Relaxed surfaces of PtNiAl2 (Fm-3m)

Miller indices refer to the conventional cell with roughly a = 6.0 Å. A slab's termination, or an adsorbate's site, needn't be the most stable one. Unless it was free, the lattice is the bulk crystal's, which may come from another functional.

A (110) slab (14 Al, 7 Ni and 7 Pt atoms), relaxed in r2SCAN+rVV10:
28
Lattice="4.1967 0 0 0 5.935 0 0 0 26.8101" pbc="T T F"
Al 2.098 1.501 7.03
Al 2.098 4.434 7.03
Pt 0 0 7.187
Ni 0 2.968 7.277
Al 0 1.473 9.187
Pt 2.098 2.968 9.247
Al 0 4.462 9.187
Ni 2.098 0 9.263
Pt 0 0 11.28
Al 2.098 1.483 11.319
Ni 0 2.968 11.272
Al 2.098 4.452 11.319
Ni 2.098 0 13.405
Al 0 1.478 13.405
Pt 2.098 2.968 13.405
Al 0 4.457 13.405
Pt 0 0 15.531
Al 2.098 1.483 15.491
Ni 0 2.968 15.538
Al 2.098 4.452 15.491
Ni 2.098 0 17.548
Al 0 1.473 17.623
Pt 2.098 2.968 17.564
Al 0 4.462 17.623
Ni 0 2.968 19.533
Pt 0 0 19.623
Al 2.098 1.501 19.78
Al 2.098 4.434 19.78

A (331) slab (32 Al, 16 Ni and 16 Pt atoms), relaxed in r2SCAN+rVV10:
64
Lattice="8.3934 0 0 2.0984 9.1465 0 0 0 25.1127" pbc="T T F"
Al 2.232 1.364 7.54
Ni 4.312 2.652 7.497
Al 6.374 1.364 7.56
Pt 2.201 9.105 7.932
Al 8.498 7.648 8.037
Al 4.299 7.656 8.039
Pt 6.401 9.071 7.972
Al 4.309 4.87 8.584
Ni 2.202 6.336 8.613
Al 8.49 4.878 8.698
Ni 6.4 6.349 8.661
Pt 2.206 3.471 9.047
Pt 6.402 3.47 9.1
Al 8.493 1.994 9.348
Al 4.296 1.905 9.607
Ni 2.17 0.447 9.915
Ni 6.419 0.475 9.958
Al 2.183 8.175 10.206
Al 6.38 8.201 10.254
Pt 4.291 6.706 10.529
Pt 8.477 6.743 10.559
Al 2.179 5.292 10.816
Al 6.366 5.272 10.89
Ni 8.487 3.849 11.06
Ni 4.271 3.851 11.271
Al 2.153 2.439 11.414
Al 6.371 2.451 11.496
Pt 8.475 1.009 11.805
Pt 4.246 1.005 11.952
Al 4.223 8.652 12.214
Al 8.436 8.699 12.243
Ni 2.1 7.211 12.548
Ni 6.293 7.23 12.565
Al 8.35 5.743 12.87
Al 4.171 5.789 12.899
Pt 2.05 4.29 13.161
Pt 6.214 4.286 13.307
Al 8.318 2.844 13.617
Al 4.142 2.857 13.698
Ni 2.024 1.444 13.842
Ni 6.201 1.446 14.053
Al 8.323 0.023 14.223
Al 4.117 0.003 14.297
Pt 4.102 7.735 14.584
Pt 8.31 7.699 14.553
Al 2.014 6.241 14.859
Al 6.21 6.267 14.906
Ni 4.125 4.848 15.198
Ni 8.269 4.821 15.155
Al 2 3.39 15.506
Al 6.195 3.301 15.765
Pt 8.287 1.825 16.013
Pt 4.089 1.824 16.066
Al 6.199 0.418 16.415
Al 1.986 0.426 16.529
Ni 1.993 8.092 16.452
Ni 6.192 8.106 16.5
Pt 1.993 5.371 17.141
Al 4.094 6.785 17.073
Al 8.289 6.794 17.076
Pt 6.192 5.337 17.181
Ni 1.983 2.643 17.616
Al 4.063 3.931 17.573
Al 8.314 3.931 17.553

A (111) slab (20 Al, 10 Ni and 10 Pt atoms), relaxed in r2SCAN+rVV10:
40
Lattice="4.1967 0 0 0 7.2689 0 0 0 31.353" pbc="T T F"
Ni 0 2.439 7.534
Al 2.098 1.218 7.924
Al 0 4.847 7.989
Pt 0 0.005 8.797
Pt 2.098 3.648 8.835
Al 2.098 6.073 9.579
Al 0 2.421 9.793
Ni 0 4.885 10.49
Ni 2.098 1.18 10.563
Al 2.098 3.627 11.376
Al 0 7.253 11.363
Pt 2.098 6.041 12.204
Pt 0 2.392 12.293
Al 2.098 1.184 13.109
Al 0 4.843 13.089
Ni 2.098 3.631 13.979
Ni 0 7.262 14.024
Al 0 2.427 14.827
Al 2.098 6.048 14.795
Pt 2.098 1.211 15.677
Pt 0 4.846 15.677
Al 0 7.265 16.526
Al 2.098 3.644 16.558
Ni 0 2.43 17.329
Ni 2.098 6.061 17.374
Al 2.098 1.239 18.244
Al 0 4.849 18.264
Pt 0 0.031 19.06
Pt 2.098 3.65 19.149
Al 0 2.439 19.99
Al 2.098 6.065 19.977
Ni 2.098 1.243 20.79
Ni 0 4.807 20.863
Al 0 0.002 21.56
Al 2.098 3.618 21.774
Pt 2.098 6.044 22.518
Pt 0 2.418 22.556
Al 2.098 1.205 23.429
Al 0 4.844 23.364
Ni 0 7.253 23.819

A (211) slab (18 Al, 9 Ni and 9 Pt atoms), relaxed in r2SCAN+rVV10:
36
Lattice="4.1967 0 0 0 10.2798 0 0 0 23.9119" pbc="T T F"
Al 0 2.667 7.134
Al 0 7.794 7.183
Pt 0 0.135 7.28
Ni 0 5.237 7.378
Al 2.098 4.288 8.088
Al 2.098 9.473 8.159
Pt 2.098 6.872 8.282
Ni 2.098 1.805 8.369
Al 0 0.887 9.57
Pt 0 3.452 9.585
Al 0 6.018 9.577
Ni 0 8.547 9.584
Ni 2.098 5.078 10.736
Al 2.098 7.679 10.704
Pt 2.098 10.245 10.696
Al 2.098 2.565 10.758
Al 0 9.422 11.935
Ni 0 1.713 11.956
Al 0 4.284 11.977
Pt 0 6.853 11.956
Al 2.098 0.861 13.153
Pt 2.098 3.462 13.215
Al 2.098 6.028 13.208
Ni 2.098 8.628 13.176
Al 0 2.54 14.342
Ni 0 5.159 14.328
Al 0 7.689 14.335
Pt 0 10.254 14.327
Ni 2.098 1.622 15.543
Pt 2.098 6.835 15.63
Al 2.098 4.233 15.753
Al 2.098 9.418 15.824
Ni 0 8.47 16.534
Pt 0 3.292 16.631
Al 0 5.912 16.729
Al 0 0.76 16.778
